Relaxed structures: I4/mmm In(101) on P63/mmc Ti3Al(0001)

3 cells of In(101) on 1 of Ti3Al(0001), with [13-1] along [11-20]; the film is strained by +0.2% and −0.4% in the plane and +0.3% along its normal. The learned potential PET-MAD placed the film on the substrate, for up to three pairs of terminations. DFT then relaxed up to 6 Å on each side of the interface, with the rest of the substrate held and the rest of the film rigid, and the same atoms of each slab alone.

The interface (Al5In15Ti15), relaxed in r2SCAN+rVV10:
35
Lattice="5.7405 0 0 -2.8702 4.9714 0 0 0 35.84" pbc="T T F"
Al -0.004 3.312 6.689
Ti 1.517 0.874 6.796
Ti 4.214 0.877 6.789
Ti 2.867 3.208 6.793
Ti 0.002 1.684 9.018
Ti -1.413 4.133 9.02
Ti 1.416 4.131 9.017
Al 2.871 1.658 9.075
Ti 1.465 0.846 11.36
Ti 4.276 0.846 11.36
Al 0 3.314 11.36
Ti 2.87 3.28 11.36
Ti 0.001 1.661 13.669
Al 2.87 1.66 13.679
Ti -1.424 4.139 13.664
Ti 1.443 4.151 13.666
Al 0.026 3.317 15.756
Ti 1.454 0.825 15.994
Ti 4.292 0.85 15.99
Ti 2.89 3.301 15.994
In -0.235 3.34 18.392
In 5.621 0.002 18.514
In 2.751 1.675 18.493
In 0.99 3.315 21.176
In 3.89 1.645 21.279
In -1.865 4.965 21.303
In -0.426 1.634 24.093
In 2.444 3.291 24.093
In -0.426 4.948 24.093
In 1.5 1.608 26.731
In -1.37 3.265 26.731
In 1.5 4.922 26.731
In 3.426 1.601 29.44
In 0.555 3.258 29.44
In -2.315 4.915 29.44

The strained slab of I4/mmm In(101) alone (In15), relaxed in r2SCAN+rVV10:
15
Lattice="5.7405 0 0 -2.8702 4.9714 0 0 0 24" pbc="T T F"
In 1.572 1.623 6.487
In -1.3 3.279 6.489
In 1.572 4.935 6.485
In 3.469 1.578 9.282
In 0.599 3.236 9.283
In -2.272 4.893 9.283
In 2.542 0.01 11.989
In -0.328 1.667 11.989
In 2.542 3.324 11.989
In 1.598 1.64 14.626
In -1.272 3.298 14.626
In 1.598 4.955 14.626
In 3.523 1.633 17.335
In 0.653 3.29 17.335
In -2.217 4.947 17.335
